Relaxed point defects in SrB4S7 (Pmn21)

Each is one defect in a periodic cell, named by the atoms that it adds and removes. Nearby atoms may have rearranged, and its site needn't be the most stable one. Unless it was free, the lattice is the bulk crystal's, which may come from another functional.

One interstitial S atom (B32S57Sr8, charge -2), loosely relaxed in r2SCAN:
97
Lattice="0 -11.0224 0 0 -5.5112 10.643 -13.2273 0 0" pbc="T T T"
S -8.318 -7.4 0.017
S -6.547 -9.983 0.099
S -8.24 -1.879 0.07
S -9.557 -10.206 0.163
S -3.414 -10.147 0.233
S -11.691 -6.861 0.157
S -6.57 -4.522 0.207
S -1.669 -7.063 0.255
S -9.753 -4.649 0.322
S -3.44 -4.634 0.257
S -1.679 -1.581 0.279
S -11.501 -1.486 0.32
S -11.596 -9.198 1.893
B -11.719 -7.311 1.996
B -3.271 -10.05 2.24
B -1.652 -7.315 2.164
B -11.589 -1.769 2.22
B -1.643 -1.815 2.182
B -9.988 -4.634 2.326
B -3.294 -4.554 2.262
Sr -6.712 -12.038 2.601
S -1.664 -9.172 2.651
Sr -6.722 -6.642 2.683
S -1.669 -3.663 2.656
S -11.575 -3.644 2.674
S -0.049 -6.56 2.827
S -0.025 -12.058 2.857
S -3.182 -11.899 2.908
S -4.928 -9.436 2.898
S -10.222 -6.538 2.893
S -3.188 -6.39 2.918
S -8.317 -4.069 2.945
S -4.954 -3.942 2.909
S -8.369 -9.475 3.03
S -10.127 -11.793 3.077
B -10.286 -9.832 3.066
S -11.04 -9.071 4.582
B -4.874 -9.178 4.795
B -10.297 -7.397 4.778
B -4.984 -3.733 4.818
B -3.366 -12.014 4.905
B -8.071 -9.238 4.897
B -3.317 -6.45 4.93
B -8.232 -3.792 4.856
B -9.808 -12.098 4.997
S -8.146 -12.984 5.217
Sr -13.138 -4.217 5.245
S -4.984 -12.898 5.304
S -4.916 -7.368 5.33
S -8.468 -7.459 5.38
S -6.572 -4.61 5.422
S -6.426 -9.974 5.475
Sr -0.314 -10.019 5.484
S -1.718 -12.661 5.566
S -3.405 -10.172 5.578
S -1.644 -7.04 5.596
S -3.426 -4.623 5.56
S -9.756 -4.548 5.633
S -11.518 -12.514 5.661
S -11.733 -6.71 5.78
S -9.109 -10.536 5.951
B -11.611 -12.813 7.532
B -1.655 -12.833 7.479
B -11.592 -7.254 7.54
B -1.64 -7.294 7.497
B -9.871 -4.438 7.521
B -3.313 -10.066 7.603
B -3.279 -4.539 7.56
B -9.894 -10.042 7.661
Sr -6.792 -12.046 7.873
S -11.535 -9.147 7.885
S -1.652 -14.676 7.951
S -11.536 -14.641 8.028
S -1.719 -9.141 8.034
Sr -6.718 -6.534 7.984
S -8.191 -14.862 8.145
S -0.048 -11.991 8.086
S -4.926 -14.939 8.208
S -3.186 -11.904 8.235
S -3.171 -6.371 8.234
S -10.085 -11.866 8.321
S -4.975 -9.467 8.256
S -0.029 -6.6 8.274
S -10.026 -6.353 8.255
S -8.262 -9.401 8.379
B -8.186 -14.764 10.031
B -4.94 -14.709 10.116
B -3.339 -11.983 10.246
B -4.981 -9.221 10.168
B -3.338 -6.475 10.243
B -9.803 -6.426 10.201
B -9.927 -11.971 10.271
B -8.199 -9.219 10.269
Sr -0.1 -15.514 10.438
S -4.953 -12.876 10.627
Sr -13.188 -9.789 10.594
S -4.96 -7.363 10.632

One interstitial S atom (B32S57Sr8, charge -1, atomic moments summing to 0.7 μB), loosely relaxed in r2SCAN:
97
Lattice="0 -11.0224 0 0 -5.5112 10.643 -13.2273 0 0" pbc="T T T"
S -8.302 -7.391 0.023
S -4.958 -7.367 0
S -6.578 -9.991 0.11
S -11.659 -6.923 0.142
S -8.261 -1.866 0.054
S -9.637 -10.183 0.154
S -3.428 -10.146 0.243
S -6.584 -4.504 0.214
S -1.673 -7.071 0.256
S -9.76 -4.649 0.317
S -3.445 -4.637 0.261
S -1.678 -1.573 0.282
S -11.526 -1.506 0.306
S -11.632 -9.195 2.043
B -11.693 -7.285 1.992
B -3.276 -10.048 2.249
B -1.648 -7.32 2.159
B -11.597 -1.776 2.206
B -1.636 -1.809 2.185
B -9.973 -4.604 2.332
B -3.289 -4.549 2.264
Sr -6.673 -12.089 2.597
S -1.659 -9.172 2.656
Sr -6.67 -6.592 2.687
S -1.664 -3.659 2.656
S -11.575 -3.649 2.674
S -0.032 -6.551 2.803
S -0.015 -12.055 2.865
S -3.178 -11.894 2.911
S -4.934 -9.439 2.912
S -10.191 -6.54 2.882
S -3.178 -6.383 2.919
S -4.948 -3.936 2.918
S -10.098 -11.834 3.047
B -10.169 -9.893 3.011
S -8.306 -9.5 3.001
S -8.313 -4.027 2.958
S -10.995 -9.128 4.495
B -10.281 -7.376 4.724
B -4.886 -9.185 4.811
B -4.985 -3.728 4.829
B -3.364 -12.012 4.912
B -8.045 -9.235 4.877
B -3.326 -6.452 4.932
B -8.232 -3.761 4.879
B -9.81 -12.1 4.991
S -8.147 -12.944 5.265
S -4.982 -12.895 5.312
S -4.927 -7.368 5.335
Sr -13.139 -4.244 5.265
S -8.469 -7.459 5.354
S -6.579 -4.597 5.434
S -6.442 -9.981 5.504
Sr -0.325 -10.023 5.497
S -1.72 -12.661 5.577
S -11.521 -12.511 5.648
S -3.41 -10.171 5.587
S -1.657 -7.047 5.598
S -3.43 -4.623 5.567
S -9.756 -4.547 5.628
S -11.745 -6.747 5.728
S -9.256 -10.438 5.859
B -11.611 -12.809 7.524
B -1.657 -12.83 7.489
B -11.593 -7.256 7.513
B -1.643 -7.293 7.499
B -9.892 -4.443 7.516
B -3.312 -10.057 7.609
B -3.286 -4.535 7.568
B -9.9 -10.042 7.665
S -11.541 -9.145 7.886
S -1.661 -14.672 7.96
S -11.555 -14.639 8.009
Sr -6.695 -12.087 7.96
S -1.715 -9.137 8.043
Sr -6.708 -6.526 8.001
S -0.043 -11.987 8.088
S -8.219 -14.873 8.163
S -4.939 -14.942 8.221
S -3.189 -11.896 8.241
S -0.023 -6.581 8.241
S -3.174 -6.365 8.238
S -10.04 -6.348 8.239
S -10.07 -11.87 8.298
S -4.975 -9.463 8.264
S -8.254 -9.431 8.356
B -8.218 -14.749 10.049
B -4.963 -14.717 10.13
B -3.342 -11.986 10.248
B -8.21 -9.21 10.249
B -4.984 -9.217 10.172
B -3.339 -6.471 10.247
B -9.845 -6.429 10.197
B -9.906 -11.975 10.259
Sr -0.07 -15.511 10.453
Sr -13.203 -9.835 10.607
S -4.959 -7.362 10.637

One interstitial Sr atom (B32S56Sr9, charge +2), loosely relaxed in r2SCAN:
97
Lattice="0 -11.0224 0 0 -5.5112 10.643 -13.2273 0 0" pbc="T T T"
Sr -0.008 -4.433 0.02
S -8.327 -1.712 0.042
S -4.9 -1.732 0.026
S -6.618 -9.937 0.185
S -11.558 -7.054 0.237
S -1.679 -7.067 0.226
S -3.423 -4.601 0.246
S -11.59 -1.538 0.246
S -1.629 -1.542 0.237
S -9.814 -10.068 0.28
S -3.414 -10.079 0.278
S -9.815 -4.583 0.265
S -6.622 -4.181 0.303
B -11.607 -7.296 2.149
B -1.619 -7.302 2.14
B -11.614 -1.78 2.149
B -1.603 -1.783 2.138
B -3.25 -4.553 2.243
B -9.966 -10.018 2.279
B -3.252 -10.022 2.27
B -9.975 -4.539 2.262
Sr -6.618 -12.088 2.583
Sr -6.61 -6.7 2.62
S -11.584 -9.131 2.665
S -1.636 -9.135 2.656
S -11.571 -3.622 2.674
S -1.658 -3.629 2.661
S -13.225 -12.014 2.797
S -0.002 -6.477 2.753
S -10.095 -11.859 2.895
S -3.117 -11.86 2.88
S -8.27 -9.463 2.945
S -4.952 -9.471 2.939
S -10.077 -6.381 2.898
S -3.149 -6.392 2.886
S -8.28 -3.99 2.883
S -4.948 -4.017 2.864
B -4.913 -3.744 4.728
B -4.981 -9.228 4.847
B -8.301 -3.727 4.752
B -3.231 -11.953 4.857
B -9.974 -11.948 4.878
B -8.242 -9.222 4.852
B -9.911 -6.491 4.902
B -3.309 -6.504 4.893
S -4.859 -12.889 5.104
S -8.346 -12.881 5.166
Sr -0.001 -9.926 5.264
S -8.272 -7.365 5.308
S -4.948 -7.373 5.305
Sr -0.002 -4.467 5.284
S -6.606 -4.514 5.393
S -1.648 -7.112 5.549
S -3.415 -4.67 5.547
S -11.594 -12.584 5.561
S -1.619 -12.593 5.553
S -9.795 -10.129 5.576
S -3.429 -10.138 5.568
S -6.613 -10.014 5.556
S -11.57 -7.099 5.555
S -9.8 -4.656 5.557
Sr -6.527 -13.452 7.164
B -11.604 -12.809 7.459
B -1.621 -12.816 7.454
B -11.636 -7.328 7.467
B -1.585 -7.346 7.463
B -10.033 -10.016 7.572
B -3.212 -10.037 7.563
B -10.033 -4.576 7.562
B -3.182 -4.606 7.557
S -11.664 -9.178 7.948
S -1.582 -9.196 7.949
Sr -6.62 -6.639 7.911
S -1.636 -14.656 7.97
S -11.587 -14.643 7.975
S -0.002 -12.026 8.126
S -0.001 -6.502 8.084
S -10.038 -11.851 8.225
S -3.191 -11.875 8.204
S -10.136 -6.378 8.23
S -3.084 -6.409 8.219
S -4.859 -15.212 8.327
S -8.36 -15.131 8.309
S -4.766 -9.167 8.265
S -8.522 -9.077 8.278
Sr -6.721 -11.043 8.681
B -8.26 -14.696 10.179
B -4.971 -14.709 10.179
B -9.914 -11.935 10.226
B -3.324 -11.949 10.204
B -4.891 -9.052 10.184
B -8.353 -9.026 10.203
B -9.958 -6.388 10.241
B -3.269 -6.406 10.235
Sr 0.001 -15.433 10.634
S -8.276 -12.829 10.607
S -4.975 -12.832 10.555

One interstitial Sr atom (B32S56Sr9, charge +1, atomic moments summing to 0.4 μB), loosely relaxed in r2SCAN:
97
Lattice="0 -11.0224 0 0 -5.5112 10.643 -13.2273 0 0" pbc="T T T"
Sr -0.009 -4.425 0.005
S -8.337 -1.721 0.036
S -4.89 -1.736 0.012
S -8.327 -7.341 0.07
S -6.618 -9.934 0.176
S -1.653 -7.053 0.229
S -11.586 -7.034 0.24
S -3.422 -4.598 0.243
S -11.599 -1.552 0.236
S -1.622 -1.548 0.227
S -9.827 -10.08 0.267
S -3.408 -10.084 0.26
S -9.811 -4.582 0.262
S -6.618 -4.136 0.35
B -11.619 -7.287 2.149
B -1.611 -7.295 2.14
B -11.623 -1.777 2.14
B -1.599 -1.779 2.128
B -3.244 -10.019 2.25
B -3.246 -4.549 2.236
B -9.98 -10.016 2.26
B -9.981 -4.537 2.258
Sr -6.612 -12.085 2.565
S -11.591 -9.124 2.661
S -1.633 -9.13 2.652
Sr -6.608 -6.688 2.654
S -11.575 -3.618 2.674
S -1.654 -3.624 2.659
S 0 -12.009 2.793
S -0.005 -6.476 2.775
S -3.102 -11.852 2.866
S -10.116 -11.849 2.882
S -8.281 -9.471 2.934
S -4.943 -9.472 2.929
S -10.09 -6.373 2.902
S -3.14 -6.385 2.889
S -8.283 -4.007 2.878
S -4.942 -4.023 2.861
B -8.302 -3.728 4.741
B -4.91 -3.74 4.721
B -3.213 -11.953 4.843
B -8.244 -9.226 4.84
B -4.98 -9.233 4.836
B -9.991 -11.947 4.863
B -9.912 -6.487 4.904
B -3.308 -6.5 4.895
S -8.362 -12.873 5.099
S -4.84 -12.881 5.064
Sr 0.001 -9.934 5.286
S -8.275 -7.368 5.306
S -4.943 -7.376 5.306
Sr 0.001 -4.464 5.298
S -6.604 -4.511 5.378
S -6.614 -10.019 5.532
S -3.413 -4.665 5.548
S -11.602 -12.585 5.564
S -1.608 -12.593 5.555
S -9.791 -10.134 5.58
S -3.431 -10.143 5.57
S -11.569 -7.101 5.561
S -1.648 -7.112 5.554
S -9.8 -4.652 5.562
Sr -6.556 -13.351 7.044
B -11.603 -12.813 7.463
B -1.617 -12.814 7.459
B -11.623 -7.327 7.47
B -1.597 -7.343 7.465
B -9.995 -10.023 7.586
B -3.244 -10.045 7.572
B -10.015 -4.566 7.57
B -3.2 -4.586 7.561
Sr -6.62 -6.608 7.933
S -11.59 -14.65 7.968
S -1.633 -14.659 7.963
S -11.633 -9.176 7.96
S -1.61 -9.193 7.958
S -13.223 -12.024 8.125
S 0 -6.511 8.088
S -10.017 -11.862 8.238
S -3.2 -11.887 8.212
S -10.118 -6.373 8.23
S -3.1 -6.396 8.216
S -4.88 -15.118 8.295
S -8.343 -15.047 8.29
S -4.85 -9.258 8.26
S -8.427 -9.173 8.269
Sr -6.72 -11.261 8.9
B -8.249 -14.68 10.165
B -4.987 -14.69 10.159
B -9.916 -11.936 10.248
B -3.316 -11.95 10.222
B -4.905 -9.062 10.171
B -8.337 -9.038 10.191
B -9.964 -6.394 10.238
B -3.263 -6.404 10.226
Sr -13.223 -15.431 10.632
S -4.933 -12.843 10.641

One interstitial B atom (B33S56Sr8, charge +3), loosely relaxed in r2SCAN:
97
Lattice="0 -11.0224 0 0 -5.5112 10.643 -13.2273 0 0" pbc="T T T"
Sr -13.224 -9.976 0.012
S -8.256 -7.37 0.007
S -4.968 -7.37 0.005
Sr -13.224 -4.482 0.032
S -6.613 -10.016 0.152
S -11.541 -7.073 0.24
S -1.686 -7.075 0.241
S -9.751 -4.63 0.227
S -3.476 -4.631 0.227
S -6.616 -4.526 0.165
S -11.56 -1.596 0.246
S -1.667 -1.599 0.246
S -9.775 -10.16 0.277
S -3.454 -10.162 0.278
B -11.589 -7.324 2.148
B -1.639 -7.325 2.148
B -11.603 -1.821 2.149
B -1.625 -1.825 2.148
B -9.94 -10.08 2.276
B -3.29 -10.082 2.277
B -9.939 -4.539 2.272
B -3.289 -4.543 2.272
Sr -6.618 -12.238 2.539
S -11.562 -3.665 2.648
S -1.667 -3.669 2.648
S -11.549 -9.169 2.661
S -1.681 -9.17 2.663
Sr -6.618 -6.616 2.655
S -0.002 -12.037 2.776
S -0.001 -6.534 2.775
S -10.06 -11.919 2.897
S -3.169 -11.921 2.895
S -10.06 -6.383 2.91
S -3.17 -6.386 2.91
S -8.26 -3.964 2.921
S -4.968 -3.966 2.922
S -8.244 -9.488 2.968
S -4.985 -9.489 2.969
B -8.371 -9.165 4.828
B -4.859 -9.166 4.831
B -8.244 -3.699 4.818
B -4.982 -3.7 4.819
B -9.918 -12.024 4.876
B -3.308 -12.026 4.875
B -9.92 -6.46 4.913
B -3.307 -6.463 4.914
S -8.274 -12.862 5.283
S -4.953 -12.863 5.282
Sr -13.223 -9.976 5.257
S -8.29 -7.354 5.343
S -4.937 -7.355 5.345
Sr -13.222 -4.457 5.28
S -9.834 -10.168 5.534
S -3.395 -10.172 5.533
S -6.613 -4.449 5.513
S -11.568 -12.62 5.553
S -1.659 -12.624 5.553
S -6.614 -9.933 5.601
S -11.569 -7.095 5.571
S -1.655 -7.097 5.57
S -9.786 -4.628 5.572
S -3.441 -4.631 5.573
B -6.615 -9.589 7.379
B -11.609 -12.837 7.454
B -1.617 -12.84 7.454
B -9.989 -10.125 7.469
B -3.24 -10.128 7.469
B -11.596 -7.324 7.465
B -1.632 -7.329 7.464
B -9.995 -4.544 7.571
B -3.235 -4.547 7.572
Sr -6.616 -12.621 7.904
S -11.595 -14.669 7.983
S -1.632 -14.674 7.981
S -11.479 -9.167 8.028
S -1.746 -9.174 8.026
Sr -6.624 -6.33 8.029
S 0 -12.001 8.083
S -0.003 -6.589 8.142
S -10.02 -11.909 8.205
S -3.206 -11.913 8.204
S -8.22 -9.377 8.212
S -5.01 -9.394 8.216
S -10.082 -6.377 8.234
S -3.146 -6.38 8.232
S -8.338 -14.979 8.269
S -4.892 -14.979 8.269
B -8.258 -14.725 10.179
B -4.969 -14.725 10.179
B -9.872 -11.988 10.239
B -3.353 -11.989 10.239
B -8.182 -9.19 10.245
B -5.047 -9.193 10.246
B -9.916 -6.481 10.241
B -3.31 -6.481 10.238
S -4.978 -7.352 10.606
S -8.247 -7.349 10.611

One interstitial B atom (B33S56Sr8, charge +2, atomic moments summing to 0.5 μB), loosely relaxed in r2SCAN:
97
Lattice="0 -11.0224 0 0 -5.5112 10.643 -13.2273 0 0" pbc="T T T"
Sr -13.225 -9.973 0.009
S -8.265 -7.384 0.018
S -4.961 -7.384 0.017
Sr -13.226 -4.474 0.004
S -6.614 -10.024 0.148
S -6.614 -4.545 0.088
S -11.544 -7.075 0.24
S -1.683 -7.076 0.241
S -9.752 -4.635 0.219
S -3.476 -4.636 0.219
S -9.773 -10.166 0.281
S -3.454 -10.167 0.281
S -11.558 -1.59 0.252
S -1.668 -1.592 0.253
B -11.59 -7.323 2.147
B -1.638 -7.324 2.147
B -11.599 -1.818 2.154
B -1.629 -1.82 2.155
B -9.936 -10.074 2.283
B -3.294 -10.075 2.283
B -9.937 -4.538 2.258
B -3.292 -4.54 2.258
Sr -6.616 -12.204 2.573
Sr -6.617 -6.611 2.639
S -11.562 -3.663 2.648
S -1.667 -3.666 2.647
S -11.55 -9.166 2.668
S -1.68 -9.168 2.667
S -0.001 -12.043 2.788
S -0.001 -6.534 2.777
S -10.057 -11.913 2.908
S -3.171 -11.914 2.907
S -10.062 -6.38 2.905
S -3.167 -6.382 2.904
S -8.26 -3.964 2.913
S -4.969 -3.964 2.914
S -8.24 -9.485 2.957
S -4.99 -9.484 2.958
B -8.317 -9.169 4.831
B -4.912 -9.17 4.832
B -8.246 -3.704 4.816
B -4.982 -3.704 4.816
B -9.9 -12.009 4.891
B -3.326 -12.009 4.891
B -9.912 -6.462 4.912
B -3.314 -6.462 4.912
S -8.27 -12.877 5.292
S -4.956 -12.876 5.291
Sr -13.225 -9.968 5.295
S -8.278 -7.347 5.323
S -4.947 -7.347 5.322
Sr -13.225 -4.454 5.287
S -6.613 -4.458 5.505
S -11.557 -12.602 5.561
S -1.67 -12.603 5.562
S -9.801 -10.157 5.552
S -3.428 -10.159 5.552
S -6.614 -9.962 5.557
S -11.564 -7.09 5.574
S -1.662 -7.091 5.574
S -9.789 -4.63 5.572
S -3.438 -4.631 5.572
B -6.615 -9.867 7.423
B -11.596 -12.823 7.463
B -1.631 -12.825 7.463
B -9.926 -10.098 7.507
B -3.304 -10.099 7.507
B -11.592 -7.331 7.472
B -1.636 -7.334 7.472
B -9.995 -4.538 7.579
B -3.233 -4.54 7.579
Sr -6.616 -12.631 7.943
S -11.596 -14.66 7.986
S -1.632 -14.662 7.985
S -11.485 -9.174 8.017
S -1.744 -9.178 8.016
Sr -6.617 -6.407 7.992
S -0.001 -11.994 8.087
S -0.002 -6.59 8.144
S -10.005 -11.904 8.216
S -3.224 -11.905 8.215
S -8.25 -9.259 8.174
S -4.98 -9.259 8.174
S -10.092 -6.365 8.236
S -3.136 -6.367 8.236
S -8.328 -14.997 8.269
S -4.9 -14.997 8.27
B -8.258 -14.736 10.179
B -4.97 -14.736 10.18
B -9.873 -11.99 10.234
B -3.353 -11.99 10.234
B -8.193 -9.201 10.176
B -5.036 -9.202 10.176
B -9.905 -6.485 10.244
B -3.32 -6.485 10.243
S -8.252 -7.363 10.631
S -4.973 -7.364 10.629

S in place of one Sr atom (B32S57Sr7, charge +2), loosely relaxed in r2SCAN:
96
Lattice="0 -11.0224 0 0 -5.5112 10.643 -13.2273 0 0" pbc="T T T"
S -4.855 -1.828 0.009
S -6.611 -9.999 0.123
S -9.798 -10.109 0.217
S -3.427 -10.075 0.224
S -11.558 -7.151 0.19
S -1.679 -7.147 0.203
S -9.778 -4.652 0.232
S -3.439 -4.636 0.231
S -6.603 -4.4 0.17
S -11.577 -1.544 0.251
S -1.588 -1.445 0.274
S -13.212 -10.581 1.169
B -11.642 -7.315 2.066
B -1.613 -7.305 2.083
B -11.465 -1.861 2.132
B -1.737 -1.822 2.142
B -9.92 -10.108 2.185
B -3.321 -10.077 2.197
B -9.949 -4.565 2.224
B -3.285 -4.534 2.226
Sr -6.621 -12.097 2.614
S -11.575 -9.225 2.646
Sr -6.62 -6.55 2.612
S -11.601 -3.668 2.612
S -1.631 -3.638 2.602
S -13.214 -11.953 2.734
S -1.713 -9.17 2.71
S -0.004 -6.547 2.768
S -10.004 -11.922 2.882
S -3.213 -11.893 2.892
S -8.318 -9.418 2.884
S -4.935 -9.402 2.892
S -10.097 -6.416 2.882
S -3.139 -6.379 2.885
S -8.304 -3.957 2.896
S -4.935 -3.941 2.898
B -8.259 -9.208 4.803
B -4.981 -9.198 4.812
B -8.255 -3.718 4.804
B -4.977 -3.706 4.806
B -9.875 -12.002 4.916
B -3.356 -11.988 4.921
B -9.902 -6.489 4.907
B -3.329 -6.469 4.911
S -8.263 -12.896 5.299
S -4.97 -12.883 5.299
S -8.274 -7.37 5.292
S -4.956 -7.357 5.294
S -6.618 -10.017 5.403
S -6.613 -4.516 5.42
S -11.552 -12.607 5.522
S -1.679 -12.595 5.525
Sr -13.217 -4.477 5.46
S -9.779 -10.158 5.559
S -3.459 -10.148 5.567
Sr -13.221 -9.966 5.563
S -11.566 -7.108 5.567
S -1.665 -7.094 5.57
S -9.79 -4.646 5.551
S -3.437 -4.632 5.555
B -11.602 -12.848 7.452
B -1.631 -12.84 7.453
B -11.605 -7.308 7.481
B -1.62 -7.301 7.487
B -9.937 -10.054 7.583
B -3.295 -10.039 7.584
B -9.97 -4.501 7.566
B -3.256 -4.487 7.568
Sr -6.614 -12.105 7.937
Sr -6.609 -6.55 7.937
S -11.582 -14.661 7.998
S -1.642 -14.652 7.997
S -0.002 -11.996 8.041
S -11.54 -9.139 8.028
S -1.686 -9.132 8.027
S -13.224 -6.506 8.131
S -8.279 -14.955 8.215
S -4.947 -14.94 8.215
S -10.067 -11.895 8.207
S -3.164 -11.88 8.211
S -8.263 -9.454 8.221
S -4.963 -9.429 8.224
S -10.069 -6.353 8.209
S -3.152 -6.336 8.219
B -8.232 -14.709 10.122
B -4.996 -14.696 10.121
B -8.25 -9.2 10.117
B -4.96 -9.182 10.12
B -9.897 -12.003 10.22
B -3.332 -11.99 10.226
B -9.914 -6.405 10.182
B -3.288 -6.368 10.192
S -8.261 -12.865 10.622
S -4.973 -12.85 10.621
Sr -13.222 -10.115 10.583
S -8.327 -7.356 10.635

S in place of one Sr atom (B32S57Sr7, charge -2), loosely relaxed in r2SCAN:
96
Lattice="0 -11.0224 0 0 -5.5112 10.643 -13.2273 0 0" pbc="T T T"
S -8.357 -1.817 0.011
S -12.661 -10.646 0.128
S -6.583 -10.025 0.128
S -6.631 -4.448 0.144
S -3.382 -10.155 0.249
S -9.766 -10.057 0.25
S -11.537 -7.116 0.235
S -1.698 -7.145 0.23
S -9.774 -4.618 0.232
S -3.476 -4.657 0.256
S -1.775 -1.806 0.269
S -11.707 -1.326 0.269
B -1.628 -7.366 2.135
B -11.592 -7.323 2.141
B -9.938 -4.502 2.231
B -1.654 -1.854 2.159
B -11.658 -1.747 2.203
B -9.948 -9.991 2.261
B -3.247 -10.048 2.255
B -3.291 -4.569 2.26
Sr -6.604 -12.086 2.597
Sr -6.627 -6.592 2.625
S -11.573 -3.615 2.583
S -1.657 -9.17 2.706
S -0.007 -6.507 2.743
S -1.684 -3.691 2.706
S -11.48 -9.079 2.811
S -0.051 -12.112 2.908
S -3.175 -11.899 2.903
S -10.095 -11.85 2.907
S -8.238 -9.467 2.909
S -4.947 -9.465 2.9
S -3.176 -6.406 2.89
S -10.07 -6.33 2.891
S -4.964 -3.95 2.905
S -8.268 -3.906 2.894
B -8.23 -9.2 4.808
B -4.989 -9.217 4.803
B -8.246 -3.682 4.802
B -4.989 -3.707 4.811
B -9.892 -11.955 4.902
B -3.341 -11.994 4.9
B -3.347 -6.479 4.885
B -9.889 -6.448 4.89
S -8.266 -12.857 5.296
S -4.969 -12.884 5.303
Sr -0.016 -9.957 5.276
S -4.966 -7.373 5.3
S -8.266 -7.349 5.293
Sr -0.008 -4.44 5.367
S -6.611 -9.994 5.469
S -1.684 -7.086 5.541
S -6.624 -4.483 5.455
S -11.549 -12.554 5.562
S -1.689 -12.598 5.58
S -3.469 -10.163 5.567
S -9.756 -10.13 5.576
S -11.553 -7.049 5.561
S -3.464 -4.65 5.562
S -9.772 -4.614 5.551
B -1.63 -7.352 7.435
B -1.638 -12.858 7.486
B -11.586 -12.816 7.463
B -11.623 -7.308 7.458
B -3.295 -10.076 7.576
B -9.937 -10.03 7.581
B -9.965 -4.482 7.578
B -3.245 -4.536 7.584
S -1.672 -9.192 7.948
S -1.637 -14.685 7.996
S -11.567 -14.63 7.967
Sr -6.623 -12.109 7.964
S -11.555 -9.146 7.982
Sr -6.629 -6.545 7.972
S -0.006 -12.009 8.08
S -0.029 -6.57 8.07
S -4.925 -14.973 8.241
S -8.269 -14.948 8.238
S -10.057 -11.868 8.232
S -3.174 -11.907 8.238
S -4.962 -9.464 8.234
S -8.265 -9.418 8.231
S -3.145 -6.387 8.226
S -10.095 -6.327 8.231
B -8.263 -9.176 10.132
B -4.99 -9.194 10.139
B -4.939 -14.759 10.155
B -8.211 -14.723 10.16
B -9.896 -11.981 10.248
B -3.305 -6.489 10.244
B -9.946 -6.362 10.224
B -3.343 -12.004 10.258
S -8.243 -12.853 10.624
S -4.969 -12.901 10.628
Sr -0.079 -10.052 10.639
S -4.99 -7.343 10.592

S in place of one Sr atom (B32S57Sr7, charge -4), relaxed in r2SCAN:
96
Lattice="0 -11.0224 0 0 -5.5112 10.643 -13.2273 0 0" pbc="T T T"
S -8.196 -7.367 0.013
S -5.029 -7.369 0.016
S -11.422 -7.168 0.038
S -1.805 -7.168 0.038
S -6.613 -10.046 0.137
Sr 0 -4.718 0.103
S -6.614 -4.448 0.141
S -9.793 -10.141 0.296
S -3.434 -10.143 0.298
S -9.719 -4.619 0.288
S -3.508 -4.619 0.287
S -11.554 -1.64 0.257
S -1.673 -1.637 0.258
S -0.002 -9.372 0.617
B -12.083 -8.198 1.541
B -1.145 -8.198 1.542
B -11.606 -1.842 2.158
B -1.622 -1.842 2.158
B -9.844 -10.138 2.294
B -3.383 -10.139 2.295
B -9.848 -4.527 2.33
B -3.376 -4.526 2.327
S 0 -6.967 2.471
Sr -6.613 -12.152 2.578
S -11.533 -3.701 2.675
S -1.691 -3.702 2.676
S 0 -12.105 2.849
Sr -6.613 -6.459 2.752
S -10.017 -11.981 2.92
S -3.21 -11.982 2.921
S -8.15 -9.563 2.93
S -5.078 -9.566 2.931
S -11.192 -9.069 2.938
S -2.036 -9.069 2.938
S -9.884 -6.307 2.933
S -3.343 -6.306 2.933
S -8.219 -3.75 2.925
S -5.006 -3.751 2.925
B -8.208 -9.221 4.819
B -5.019 -9.221 4.819
B -9.826 -6.398 4.843
B -3.403 -6.4 4.844
B -8.213 -3.644 4.836
B -5.016 -3.646 4.836
B -9.868 -11.982 4.91
B -3.359 -11.982 4.911
Sr 0 -9.895 5.14
S -8.257 -7.378 5.345
S -4.971 -7.38 5.349
S -8.243 -12.837 5.371
S -4.984 -12.84 5.372
Sr 0 -4.397 5.376
S -11.536 -6.991 5.52
S -1.691 -6.989 5.52
S -6.614 -4.477 5.48
S -11.539 -12.554 5.568
S -1.688 -12.553 5.568
S -9.747 -10.135 5.554
S -3.48 -10.136 5.553
S -6.613 -9.963 5.562
S -9.725 -4.597 5.574
S -3.502 -4.6 5.573
B -11.615 -7.272 7.417
B -1.612 -7.271 7.417
B -11.574 -12.803 7.474
B -1.652 -12.802 7.474
B -9.933 -10.024 7.558
B -3.293 -10.023 7.557
B -9.958 -4.49 7.583
B -3.268 -4.491 7.582
S -11.556 -9.127 7.923
S -1.67 -9.126 7.922
S -11.566 -14.637 7.966
S -1.661 -14.636 7.964
Sr -6.612 -12.064 8.017
S 0.001 -11.964 8.036
Sr -6.612 -6.563 7.951
S 0 -6.498 8.084
S -10.024 -11.837 8.221
S -3.203 -11.835 8.22
S -8.267 -9.414 8.241
S -4.959 -9.416 8.241
S -10.091 -6.34 8.232
S -3.136 -6.34 8.232
S -8.284 -14.938 8.27
S -4.942 -14.938 8.27
B -8.248 -9.17 10.148
B -4.98 -9.17 10.148
B -8.245 -14.732 10.187
B -4.981 -14.733 10.187
B -9.797 -11.967 10.278
B -3.429 -11.968 10.279
B -9.944 -6.457 10.256
B -3.284 -6.458 10.256
S -8.267 -7.319 10.595
S -4.961 -7.321 10.596
